Relaxed structures: CsBa2PI2

Shear strain was applied to CsBa2PI2 between [0001] and [11-20]. The strain is the decrease of the right angle between them, in hundredths of a radian. Indices refer to the conventional cell of the ordered crystal (P-6m2). Only the atoms relaxed in the strained cells.

CsBa2PI2 (P-6m2), relaxed in LDA (GPAW):
{"group": "P-6m2", "cell": {"a": 4.581, "c": 13.444}, "sites": [["Ba", "2h", "1/3", "2/3", 0.129], ["Cs", "1d", "1/3", "2/3", 0.5], ["I", "2i", "2/3", "1/3", 0.3118], ["P", "1a", 0, 0, 0]]}

CsBa2PI2 (P-6m2), relaxed in PBE+D3 (CP2K):
{"group": "P-6m2", "cell": {"a": 4.712, "c": 14.01}, "sites": [["Ba", "2h", "1/3", "2/3", 0.1276], ["Cs", "1d", "1/3", "2/3", 0.5], ["I", "2i", "2/3", "1/3", 0.31], ["P", "1a", 0, 0, 0]]}

CsBa2PI2 (P-6m2), +1.12% shear strain between [0001] and [11-20], relaxed in LDA (GPAW):
{"group": "C2", "cell": {"a": 4.581, "b": 7.935, "c": 13.444, "beta": 90.64}, "sites": [["Ba", "4c", 0.0017, 0.3334, 0.129], ["Cs", "2b", 0, 0.3334, 0.5], ["I", "4c", 0.0008, 0.6666, 0.3118], ["P", "2a", 0, 0, 0]]}

CsBa2PI2 (P-6m2), +1.12% shear strain between [0001] and [11-20], relaxed in PBE+D3 (CP2K):
{"group": "C2", "cell": {"a": 4.712, "b": 8.161, "c": 14.01, "beta": 90.64}, "sites": [["Ba", "4c", 0.0016, 0.3333, 0.1276], ["Cs", "2b", 0, 0.3334, 0.5], ["I", "4c", 0.0009, 0.6666, 0.31], ["P", "2a", 0, 0, 0]]}

CsBa2PI2 (P-6m2), +2.25% shear strain between [0001] and [11-20], relaxed in LDA (GPAW):
{"group": "C2", "cell": {"a": 4.581, "b": 7.935, "c": 13.445, "beta": 91.29}, "sites": [["Ba", "4c", 0.0034, 0.3335, 0.129], ["Cs", "2b", 0, 0.3335, 0.5], ["I", "4c", 0.0017, 0.6663, 0.3118], ["P", "2a", 0, 0.0002, 0]]}

CsBa2PI2 (P-6m2), +2.25% shear strain between [0001] and [11-20], relaxed in PBE+D3 (CP2K):
{"group": "C2", "cell": {"a": 4.712, "b": 8.161, "c": 14.01, "beta": 91.29}, "sites": [["Ba", "4c", 0.0037, 0.3335, 0.1276], ["Cs", "2b", 0, 0.3335, 0.5], ["I", "4c", 0.0023, 0.6663, 0.3099], ["P", "2a", 0, 0.0002, 0]]}

CsBa2PI2 (P-6m2), +3.38% shear strain between [0001] and [11-20], relaxed in LDA (GPAW):
{"group": "C2", "cell": {"a": 4.582, "b": 7.935, "c": 13.446, "beta": 91.94}, "sites": [["Ba", "4c", 0.0052, 0.3337, 0.129], ["Cs", "2b", 0, 0.3337, 0.5], ["I", "4c", 0.0023, 0.6659, 0.3119], ["P", "2a", 0, 0.0004, 0]]}

CsBa2PI2 (P-6m2), +3.38% shear strain between [0001] and [11-20], relaxed in r2SCAN (VASP):
{"group": "C2", "cell": {"a": 4.716, "b": 8.166, "c": 13.876, "beta": 91.94}, "sites": [["Ba", "4c", 0.0038, 0.3336, 0.1266], ["Cs", "2b", 0, 0.3337, 0.5], ["I", "4c", 0.0019, 0.666, 0.3103], ["P", "2a", 0, 0.0004, 0]]}

CsBa2PI2 (P-6m2), +3.38% shear strain between [0001] and [11-20], relaxed in PBE+D3 (CP2K):
{"group": "C2", "cell": {"a": 4.713, "b": 8.161, "c": 14.011, "beta": 91.94}, "sites": [["Ba", "4c", 0.0055, 0.3337, 0.1276], ["Cs", "2b", 0, 0.3337, 0.5], ["I", "4c", 0.0034, 0.6659, 0.31], ["P", "2a", 0, 0.0004, 0]]}
